Relaxed structures from a DFT study of Si on an inner site of N in free-standing monolayer MoSi2N4

They can include metastable forms and reference structures, such as a clean host or a free molecule. Learned potentials proposed many of the starting structures, and made any amorphous part.

A slab (Mo36N143Si73, charge -1), relaxed in HSE06:
252
Lattice="17.2989 0 0 -8.6494 14.9813 0 0 0 23" pbc="T T F"
N 1.448 0.828 7.9
N 4.336 0.826 7.897
N 7.211 0.831 7.916
N 10.088 0.831 7.916
N 12.962 0.826 7.897
N 15.85 0.828 7.9
N 0 3.338 7.9
N 2.884 3.33 7.917
N 5.766 3.329 7.921
N 8.649 3.329 7.919
N 11.532 3.329 7.921
N 14.414 3.33 7.917
N -1.442 5.839 7.897
N 1.442 5.839 7.897
N 4.324 5.826 7.921
N 7.208 5.826 7.919
N 10.091 5.826 7.919
N 12.974 5.826 7.921
N -2.883 8.326 7.916
N 0 8.33 7.914
N 2.883 8.326 7.916
N 5.766 8.323 7.919
N 8.649 8.323 7.919
N 11.532 8.323 7.919
N -4.322 10.818 7.916
N -1.441 10.82 7.915
N 1.44 10.821 7.915
N 4.322 10.818 7.916
N 7.207 10.82 7.92
N 10.091 10.82 7.92
N -5.755 13.31 7.897
N -2.877 13.313 7.914
N 0 13.315 7.915
N 2.877 13.313 7.915
N 5.755 13.31 7.897
N 8.649 13.315 7.917
Si 0 1.665 8.409
Si 2.89 1.658 8.41
Si 5.767 1.661 8.418
Si 8.649 1.664 8.421
Si 11.532 1.661 8.418
Si 14.408 1.658 8.41
Si -1.439 4.171 8.41
Si 1.439 4.171 8.41
Si 4.322 4.16 8.427
Si 7.207 4.161 8.423
Si 10.092 4.161 8.423
Si 12.976 4.16 8.427
Si -2.88 6.661 8.418
Si 0 6.663 8.415
Si 2.88 6.661 8.418
Si 5.765 6.658 8.423
Si 8.649 6.658 8.422
Si 11.534 6.658 8.423
Si -4.324 9.156 8.42
Si -1.441 9.157 8.419
Si 1.441 9.157 8.419
Si 4.324 9.156 8.42
Si 7.208 9.157 8.422
Si 10.091 9.157 8.422
Si -5.763 11.653 8.417
Si -2.881 11.651 8.419
Si 0 11.652 8.419
Si 2.881 11.652 8.419
Si 5.763 11.653 8.418
Si 8.649 11.655 8.427
Si -7.199 14.146 8.409
Si -4.321 14.147 8.414
Si -1.44 14.148 8.419
Si 1.44 14.148 8.419
Si 4.321 14.147 8.415
Si 7.198 14.146 8.41
N 2.937 1.63 10.132
N 14.362 1.63 10.132
N 0 1.665 10.121
N -1.438 4.225 10.132
N 1.438 4.225 10.132
N 0 6.671 10.15
N -7.151 14.12 10.131
N -4.314 14.143 10.149
N 4.314 14.143 10.15
N 7.151 14.12 10.132
N 5.775 1.661 10.151
N 8.649 1.664 10.153
N 11.524 1.661 10.151
N 4.327 4.163 10.158
N 7.208 4.162 10.154
N 10.09 4.162 10.154
N 12.972 4.162 10.159
N -2.885 6.668 10.151
N 2.885 6.668 10.151
N 5.767 6.659 10.154
N 8.649 6.658 10.154
N 11.532 6.658 10.154
N -4.324 9.156 10.152
N -1.441 9.16 10.151
N 1.441 9.16 10.151
N 4.324 9.156 10.152
N 7.208 9.154 10.154
N 10.091 9.154 10.154
N -5.759 11.646 10.151
N 5.759 11.646 10.151
N -2.879 11.65 10.151
N 0 11.652 10.151
N 2.879 11.65 10.151
N 8.649 11.65 10.158
N -1.438 14.146 10.151
N 1.438 14.146 10.151
Mo 1.509 2.536 11.312
Mo 15.789 2.536 11.312
Mo 8.649 14.903 11.311
Mo 4.338 2.489 11.388
Mo 7.211 2.496 11.384
Mo 10.088 2.496 11.384
Mo 12.96 2.489 11.388
Mo -2.883 5.009 11.388
Mo 0 5.008 11.385
Mo 2.883 5.01 11.388
Mo 5.767 4.994 11.386
Mo 8.649 4.994 11.385
Mo 11.532 4.994 11.386
Mo -4.326 7.494 11.383
Mo -1.442 7.498 11.383
Mo 1.442 7.499 11.383
Mo 4.325 7.494 11.384
Mo 7.208 7.491 11.385
Mo 10.091 7.49 11.385
Mo -5.764 9.985 11.383
Mo -2.882 9.988 11.384
Mo 0 9.99 11.384
Mo 2.881 9.989 11.384
Mo 5.764 9.986 11.384
Mo 8.649 9.987 11.385
Mo -7.194 12.477 11.387
Mo -4.318 12.48 11.383
Mo -1.439 12.483 11.384
Mo 1.439 12.483 11.384
Mo 4.318 12.48 11.383
Mo 7.194 12.477 11.388
Mo -5.754 14.974 11.385
Mo -2.876 14.978 11.383
Mo 0 14.979 11.384
Mo 2.876 14.978 11.384
Mo 5.754 14.974 11.386
N 2.886 1.658 12.634
N 5.777 1.66 12.616
N 8.649 1.664 12.616
N 11.522 1.66 12.617
N 14.412 1.657 12.634
N -1.437 4.167 12.634
N 1.436 4.168 12.634
N 4.325 4.162 12.615
N 7.209 4.161 12.616
N 10.09 4.161 12.616
N 12.974 4.161 12.615
N -2.885 6.67 12.616
N 0 6.669 12.616
N 2.885 6.67 12.616
N 5.767 6.659 12.615
N 8.649 6.658 12.616
N 11.532 6.659 12.615
N -4.324 9.156 12.615
N -1.441 9.16 12.617
N 1.441 9.16 12.617
N 4.324 9.156 12.615
N 7.207 9.154 12.615
N 10.091 9.154 12.615
N -5.757 11.645 12.616
N 5.757 11.645 12.616
N -2.879 11.65 12.617
N 0 11.652 12.617
N 2.879 11.65 12.617
N 8.649 11.651 12.614
N -4.315 14.144 12.616
N -1.438 14.146 12.617
N 1.438 14.147 12.617
N 4.315 14.144 12.616
N -7.2 14.15 12.633
N 7.2 14.151 12.634
Si -0.001 1.664 12.798
Si 5.77 1.662 14.346
Si 8.649 1.664 14.348
Si 11.529 1.662 14.347
Si 4.321 4.159 14.344
Si 7.207 4.161 14.347
Si 10.092 4.161 14.347
Si 12.978 4.159 14.345
Si -2.883 6.663 14.346
Si 0 6.665 14.348
Si 2.883 6.663 14.346
Si 5.765 6.658 14.347
Si 8.649 6.658 14.348
Si 11.534 6.658 14.347
Si -4.324 9.156 14.347
Si -1.442 9.157 14.349
Si 1.441 9.157 14.349
Si 4.324 9.156 14.347
Si 7.208 9.157 14.347
Si 10.091 9.156 14.347
Si -5.762 11.65 14.346
Si -2.881 11.651 14.349
Si 0 11.652 14.349
Si 2.881 11.651 14.349
Si 5.762 11.65 14.346
Si 8.649 11.657 14.344
Si -4.319 14.146 14.348
Si -1.44 14.148 14.349
Si 1.44 14.148 14.349
Si 4.319 14.146 14.348
Si 2.882 1.657 14.379
Si 14.417 1.656 14.379
Si -1.434 4.164 14.379
Si 1.434 4.164 14.379
Si -7.202 14.154 14.378
Si 7.201 14.155 14.379
N 5.766 3.328 14.849
N 11.533 3.328 14.849
N 4.324 5.826 14.849
N 12.975 5.826 14.849
N 7.207 10.821 14.849
N 10.091 10.821 14.848
N 4.339 0.827 14.852
N 7.212 0.831 14.853
N 10.087 0.831 14.853
N 12.96 0.827 14.853
Si -0.001 1.665 14.905
N 2.882 3.329 14.865
N 8.649 3.329 14.851
N 14.417 3.328 14.866
N -1.445 5.841 14.853
N 1.445 5.841 14.852
N 7.208 5.826 14.851
N 10.091 5.826 14.851
N -2.884 8.327 14.852
N 0 8.329 14.853
N 2.884 8.327 14.852
N 5.766 8.323 14.85
N 8.649 8.323 14.851
N 11.532 8.323 14.85
N -4.322 10.817 14.852
N -1.441 10.821 14.854
N 1.44 10.821 14.854
N 4.322 10.818 14.853
N -5.755 13.306 14.852
N -2.878 13.314 14.853
N 0 13.315 14.854
N 2.877 13.314 14.853
N 5.754 13.307 14.853
N 8.649 13.319 14.865
N 1.519 0.788 15.101
N 15.779 0.788 15.103
N 0 3.419 15.103

A slab (Mo36N143Si73, charge -2, net moment 1 μB), relaxed in r2SCAN+rVV10:
252
Lattice="17.3378 0 0 -8.6689 15.015 0 0 0 23" pbc="T T F"
N 1.446 0.833 7.844
N 4.339 0.831 7.826
N 7.225 0.833 7.831
N 10.112 0.833 7.831
N 12.999 0.831 7.826
N 15.891 0.833 7.844
N 0 3.339 7.844
N 2.888 3.336 7.846
N 5.777 3.336 7.836
N 8.669 3.336 7.832
N 11.56 3.336 7.835
N 14.45 3.336 7.845
N -1.444 5.845 7.826
N 1.444 5.845 7.826
N 4.333 5.838 7.836
N 7.223 5.839 7.831
N 10.114 5.839 7.831
N 13.005 5.838 7.835
N -2.889 8.343 7.831
N 0 8.345 7.833
N 2.889 8.343 7.831
N 5.779 8.342 7.832
N 8.669 8.342 7.831
N 11.559 8.342 7.832
N -4.333 10.844 7.831
N -1.444 10.845 7.831
N 1.444 10.845 7.832
N 4.332 10.844 7.831
N 7.224 10.846 7.835
N 10.113 10.846 7.835
N -5.774 13.345 7.826
N -2.887 13.345 7.833
N 0 13.346 7.831
N 2.887 13.345 7.833
N 5.774 13.345 7.826
N 8.669 13.349 7.845
Si 5.777 1.665 8.342
Si 8.669 1.667 8.34
Si 11.56 1.665 8.342
Si 7.222 4.17 8.341
Si 10.115 4.17 8.341
Si -2.886 6.673 8.342
Si 0 6.674 8.345
Si 2.886 6.673 8.342
Si 5.777 6.673 8.341
Si 8.669 6.674 8.338
Si 11.561 6.673 8.341
Si -4.333 9.177 8.34
Si -1.444 9.176 8.341
Si 1.444 9.176 8.341
Si 4.333 9.177 8.34
Si 7.224 9.178 8.341
Si 10.114 9.178 8.341
Si -5.778 11.682 8.342
Si -2.889 11.679 8.341
Si 0 11.678 8.341
Si 2.889 11.679 8.341
Si 5.777 11.682 8.342
Si -4.334 14.181 8.344
Si -1.445 14.18 8.341
Si 1.444 14.18 8.341
Si 4.334 14.181 8.345
Si 0 1.668 8.375
Si 2.891 1.663 8.356
Si 14.446 1.663 8.356
Si -1.441 4.175 8.356
Si 1.441 4.175 8.356
Si 4.33 4.168 8.351
Si 13.008 4.168 8.351
Si 8.669 11.684 8.351
Si -7.219 14.182 8.356
Si 7.219 14.182 8.356
N 2.925 1.64 10.074
N 14.412 1.64 10.074
N 0 1.669 10.09
N 5.785 1.665 10.071
N 8.669 1.666 10.068
N 11.552 1.665 10.071
N -1.438 4.216 10.074
N 1.438 4.216 10.074
N 4.334 4.171 10.078
N 7.224 4.171 10.069
N 10.113 4.171 10.069
N 13.003 4.171 10.078
N -2.89 6.681 10.071
N 0 6.684 10.075
N 2.889 6.681 10.071
N 5.779 6.673 10.069
N 8.669 6.674 10.067
N 11.558 6.673 10.069
N -4.333 9.177 10.068
N -1.444 9.18 10.071
N 1.444 9.18 10.071
N 4.332 9.177 10.068
N 7.224 9.176 10.069
N 10.113 9.176 10.069
N -5.773 11.675 10.071
N -2.886 11.677 10.071
N 0 11.678 10.07
N 2.885 11.677 10.071
N 5.773 11.675 10.071
N 8.669 11.679 10.078
N -7.182 14.165 10.074
N -4.325 14.176 10.075
N -1.442 14.178 10.07
N 1.441 14.178 10.071
N 4.325 14.176 10.075
N 7.181 14.165 10.074
Mo 1.489 2.528 11.305
Mo 4.345 2.496 11.324
Mo 7.227 2.502 11.313
Mo 10.11 2.502 11.313
Mo 12.993 2.496 11.324
Mo 15.848 2.528 11.304
Mo -2.889 5.017 11.324
Mo 0 5.02 11.332
Mo 2.889 5.017 11.324
Mo 5.779 5.005 11.316
Mo 8.669 5.006 11.313
Mo 11.559 5.005 11.316
Mo -4.336 7.511 11.313
Mo -1.445 7.515 11.319
Mo 1.445 7.515 11.319
Mo 4.335 7.511 11.313
Mo 7.224 7.508 11.313
Mo 10.113 7.508 11.313
Mo -5.777 10.008 11.313
Mo -2.888 10.011 11.316
Mo 0 10.013 11.318
Mo 2.888 10.011 11.316
Mo 5.777 10.008 11.313
Mo 8.669 10.01 11.316
Mo -7.213 12.507 11.324
Mo -4.328 12.509 11.319
Mo -1.443 12.511 11.318
Mo 1.442 12.511 11.318
Mo 4.328 12.509 11.319
Mo 7.213 12.507 11.324
Mo -5.767 15.008 11.332
Mo -2.883 15.011 11.319
Mo 0 15.013 11.316
Mo 2.883 15.011 11.319
Mo 5.767 15.008 11.332
Mo 8.669 14.963 11.304
N 2.912 1.658 12.591
N 5.795 1.667 12.561
N 8.669 1.669 12.558
N 11.543 1.667 12.561
N 14.426 1.658 12.59
N -1.447 4.195 12.59
N 1.447 4.195 12.59
N 4.338 4.173 12.563
N 7.226 4.172 12.558
N 10.111 4.172 12.557
N 13 4.173 12.563
N -2.896 6.688 12.561
N 0 6.69 12.569
N 2.896 6.688 12.561
N 5.781 6.675 12.558
N 8.669 6.674 12.557
N 11.556 6.675 12.557
N -4.335 9.176 12.558
N -1.445 9.182 12.564
N 1.445 9.182 12.564
N 4.335 9.176 12.558
N 7.224 9.174 12.558
N 10.114 9.174 12.558
N -5.77 11.666 12.561
N -2.885 11.675 12.564
N 0 11.678 12.564
N 2.885 11.675 12.564
N 5.77 11.666 12.561
N 8.669 11.675 12.563
N -7.205 14.167 12.59
N -4.32 14.173 12.569
N -1.44 14.178 12.564
N 1.44 14.178 12.564
N 4.32 14.173 12.569
N 7.204 14.167 12.59
Si 0 1.668 12.922
Si 2.896 1.645 14.337
Si 14.441 1.645 14.337
Si 5.79 1.666 14.292
Si 8.669 1.668 14.29
Si 11.547 1.666 14.292
Si -1.428 4.189 14.337
Si 1.427 4.189 14.337
Si 4.324 4.165 14.294
Si 7.222 4.171 14.288
Si 10.116 4.171 14.288
Si 13.014 4.165 14.294
Si -2.893 6.685 14.291
Si 0 6.681 14.305
Si 2.893 6.685 14.292
Si 5.778 6.672 14.288
Si 8.669 6.674 14.288
Si 11.56 6.672 14.288
Si -4.334 9.176 14.29
Si -1.445 9.179 14.296
Si 1.445 9.179 14.296
Si 4.334 9.176 14.29
Si 7.225 9.178 14.288
Si 10.113 9.178 14.288
Si -5.772 11.67 14.292
Si -2.887 11.677 14.296
Si 0 11.678 14.296
Si 2.887 11.677 14.296
Si 5.771 11.67 14.292
Si 8.669 11.691 14.294
Si -7.2 14.187 14.337
Si -4.328 14.177 14.305
Si -1.442 14.18 14.296
Si 1.442 14.18 14.296
Si 4.327 14.177 14.305
Si 7.2 14.187 14.337
N 4.377 0.827 14.806
N 7.235 0.833 14.799
N 10.102 0.833 14.799
N 12.96 0.827 14.806
N 2.888 3.336 14.812
N 5.782 3.338 14.794
N 8.669 3.338 14.793
N 11.555 3.338 14.794
N 14.449 3.336 14.812
N 4.337 5.841 14.794
N 7.225 5.84 14.794
N 10.112 5.84 14.794
N 13.001 5.841 14.794
N -1.46 5.88 14.806
N 1.46 5.88 14.806
N 5.78 8.341 14.793
N 8.669 8.341 14.794
N 11.557 8.341 14.793
N -2.894 8.352 14.799
N 0 8.356 14.804
N 2.894 8.352 14.799
N -4.328 10.835 14.799
N -1.443 10.845 14.802
N 1.442 10.846 14.802
N 4.327 10.835 14.799
N 7.224 10.841 14.794
N 10.114 10.841 14.794
N -5.752 13.313 14.806
N -2.878 13.34 14.804
N 0 13.344 14.802
N 2.877 13.34 14.804
N 5.751 13.313 14.806
N 8.669 13.349 14.812
N 1.605 0.742 15.038
N 15.732 0.742 15.038
N 0 3.522 15.038
Si 0 1.668 15.174

A slab (Mo36N143Si73, net moment 1 μB), relaxed in r2SCAN+rVV10:
252
Lattice="17.3378 0 0 -8.6689 15.015 0 0 0 23" pbc="T T F"
N 1.439 0.838 7.506
N 4.333 0.834 7.49
N 7.22 0.834 7.49
N 10.106 0.833 7.482
N 12.994 0.833 7.47
N 15.892 0.838 7.495
N -0.004 3.336 7.495
N 2.888 3.336 7.494
N 5.777 3.336 7.493
N 8.664 3.337 7.49
N 11.552 3.338 7.482
N 14.443 3.34 7.482
N -1.448 5.849 7.47
N 1.443 5.842 7.482
N 4.333 5.839 7.492
N 7.222 5.84 7.493
N 10.11 5.841 7.489
N 12.999 5.844 7.481
N -2.893 8.349 7.482
N -0.001 8.347 7.483
N 2.889 8.343 7.488
N 5.779 8.342 7.493
N 8.667 8.344 7.493
N 11.556 8.346 7.489
N -4.336 10.848 7.49
N -1.447 10.848 7.486
N 1.443 10.845 7.487
N 4.333 10.844 7.488
N 7.224 10.846 7.492
N 10.113 10.847 7.493
N -5.78 13.348 7.49
N -2.892 13.348 7.491
N -0.004 13.347 7.487
N 2.884 13.345 7.484
N 5.776 13.347 7.482
N 8.668 13.349 7.494
Si -0.006 1.672 8.019
Si 2.887 1.668 7.99
Si 5.776 1.668 7.987
Si 8.664 1.668 7.983
Si 11.552 1.668 7.972
Si 14.44 1.668 7.974
Si -1.448 4.178 7.974
Si 1.44 4.172 7.986
Si 4.331 4.17 7.988
Si 7.22 4.171 7.987
Si 10.109 4.172 7.983
Si 12.998 4.174 7.974
Si -2.892 6.679 7.972
Si -0.003 6.677 7.973
Si 2.887 6.674 7.982
Si 5.777 6.674 7.988
Si 8.666 6.675 7.987
Si 11.555 6.677 7.982
Si -4.337 9.18 7.983
Si -1.447 9.18 7.979
Si 1.444 9.178 7.981
Si 4.333 9.177 7.985
Si 7.223 9.178 7.988
Si 10.112 9.179 7.987
Si -5.78 11.682 7.987
Si -2.891 11.681 7.985
Si -0.002 11.68 7.982
Si 2.888 11.679 7.982
Si 5.778 11.681 7.982
Si 8.668 11.682 7.988
Si -7.225 14.183 7.99
Si -4.336 14.182 7.988
Si -1.448 14.181 7.985
Si 1.441 14.181 7.98
Si 4.33 14.182 7.973
Si 7.221 14.185 7.986
N 14.41 1.644 9.701
N 2.903 1.655 9.723
N 5.78 1.666 9.723
N 8.664 1.668 9.719
N 11.542 1.666 9.708
N -1.443 4.216 9.701
N 1.439 4.18 9.714
N 4.334 4.168 9.724
N 7.221 4.171 9.723
N 10.107 4.173 9.718
N 12.991 4.178 9.708
N -2.896 6.689 9.708
N 0 6.682 9.71
N 2.89 6.676 9.717
N 5.778 6.673 9.723
N 8.665 6.675 9.722
N 11.553 6.678 9.718
N -4.336 9.181 9.718
N -1.445 9.181 9.715
N 1.445 9.178 9.717
N 4.334 9.176 9.721
N 7.223 9.177 9.723
N 10.112 9.179 9.722
N -5.777 11.679 9.723
N -2.889 11.679 9.72
N 0 11.679 9.717
N 2.888 11.677 9.717
N 5.777 11.677 9.717
N 8.671 11.68 9.723
N -7.205 14.176 9.722
N -4.331 14.179 9.724
N -1.445 14.18 9.72
N 1.44 14.179 9.715
N 4.327 14.177 9.71
N 7.213 14.182 9.715
N -0.008 1.673 9.755
Mo 14.435 0 10.948
Mo 12.98 2.503 10.946
Mo -2.902 5.025 10.946
Mo -0.007 5.016 10.948
Mo 8.668 -0.001 10.963
Mo 1.467 2.496 10.974
Mo 4.339 2.497 10.972
Mo 7.223 2.502 10.966
Mo 10.107 2.502 10.961
Mo 15.836 2.535 10.95
Mo 2.889 5.008 10.958
Mo 5.777 5.004 10.968
Mo 8.665 5.006 10.965
Mo 11.552 5.009 10.959
Mo -4.338 7.514 10.961
Mo -1.446 7.514 10.957
Mo 1.444 7.51 10.96
Mo 4.333 7.508 10.966
Mo 7.222 7.509 10.967
Mo 10.111 7.51 10.965
Mo -5.779 10.011 10.966
Mo -2.889 10.012 10.963
Mo 0 10.011 10.961
Mo 2.889 10.01 10.963
Mo 5.778 10.011 10.966
Mo 8.669 10.012 10.968
Mo -7.217 12.512 10.971
Mo -4.33 12.511 10.968
Mo -1.443 12.512 10.964
Mo 1.444 12.512 10.962
Mo 4.332 12.512 10.96
Mo 7.221 12.511 10.958
Mo -8.652 14.999 10.974
Mo -5.774 15.012 10.974
Mo -2.886 15.012 10.968
Mo 2.883 15.013 10.957
N 2.9 1.659 12.225
N 5.784 1.665 12.213
N 8.669 1.667 12.209
N 11.553 1.666 12.204
N 14.4 1.669 12.182
N -1.47 4.212 12.182
N 1.449 4.178 12.187
N 4.331 4.17 12.213
N 7.223 4.17 12.211
N 10.112 4.171 12.207
N 12.998 4.174 12.197
N -2.891 6.68 12.204
N -0.002 6.675 12.201
N 2.886 6.673 12.208
N 5.777 6.673 12.212
N 8.667 6.674 12.21
N 11.557 6.675 12.206
N -4.333 9.177 12.209
N -1.443 9.176 12.206
N 1.445 9.176 12.206
N 4.333 9.177 12.211
N 7.223 9.178 12.212
N 10.114 9.177 12.211
N -5.774 11.676 12.213
N -2.885 11.677 12.211
N 0.002 11.677 12.208
N 2.89 11.679 12.206
N 5.778 11.682 12.208
N 8.668 11.682 12.213
N -7.211 14.177 12.225
N -4.328 14.177 12.216
N -1.441 14.178 12.211
N 1.445 14.179 12.206
N 4.332 14.181 12.201
N 7.22 14.174 12.187
Si -0.151 1.756 12.835
Si 5.782 1.663 13.947
Si 8.675 1.666 13.943
Si 11.568 1.667 13.937
Si 14.455 1.685 13.896
Si 1.463 4.144 13.898
Si -1.455 4.156 13.896
Si 4.339 4.166 13.945
Si 7.226 4.169 13.945
Si 10.115 4.17 13.94
Si 12.999 4.173 13.928
Si -2.884 6.665 13.937
Si 0.003 6.661 13.932
Si 2.887 6.662 13.942
Si 5.779 6.672 13.945
Si 8.67 6.673 13.944
Si 11.56 6.673 13.94
Si -4.329 9.172 13.943
Si -1.439 9.17 13.94
Si 1.447 9.171 13.94
Si 4.336 9.175 13.944
Si 7.225 9.177 13.945
Si 10.117 9.175 13.945
Si -5.774 11.679 13.947
Si -2.884 11.675 13.945
Si 0.006 11.675 13.942
Si 2.895 11.679 13.94
Si 5.788 11.686 13.942
Si 8.675 11.677 13.945
Si -1.438 14.177 13.945
Si 1.453 14.179 13.94
Si 4.347 14.185 13.932
Si 7.256 14.179 13.897
Si 2.881 1.658 13.955
Si -7.22 14.193 13.955
Si -4.329 14.177 13.95
N 16.035 0.911 14.264
N 0.005 3.175 14.264
N 4.337 0.831 14.449
N 7.23 0.831 14.442
N 10.125 0.833 14.438
N 13.031 0.839 14.436
N 2.887 3.328 14.447
N 5.781 3.333 14.443
N 8.672 3.334 14.44
N 11.564 3.335 14.435
N 14.454 3.333 14.427
N -1.435 5.812 14.435
N 1.437 5.805 14.432
N 4.333 5.834 14.443
N 7.225 5.838 14.442
N 10.116 5.838 14.438
N 13.007 5.836 14.435
N -2.883 8.333 14.438
N 0.004 8.329 14.435
N 2.889 8.333 14.439
N 5.78 8.341 14.442
N 8.671 8.342 14.441
N 11.562 8.34 14.44
N -4.329 10.841 14.442
N -1.438 10.838 14.439
N 1.451 10.84 14.437
N 4.342 10.849 14.439
N 7.228 10.848 14.443
N 10.118 10.845 14.443
N -5.775 13.346 14.449
N -2.882 13.342 14.444
N 0.009 13.344 14.439
N 2.903 13.349 14.436
N 5.805 13.37 14.432
N 8.675 13.353 14.447
N 1.421 0.848 14.482
Si 0.055 1.635 15.53
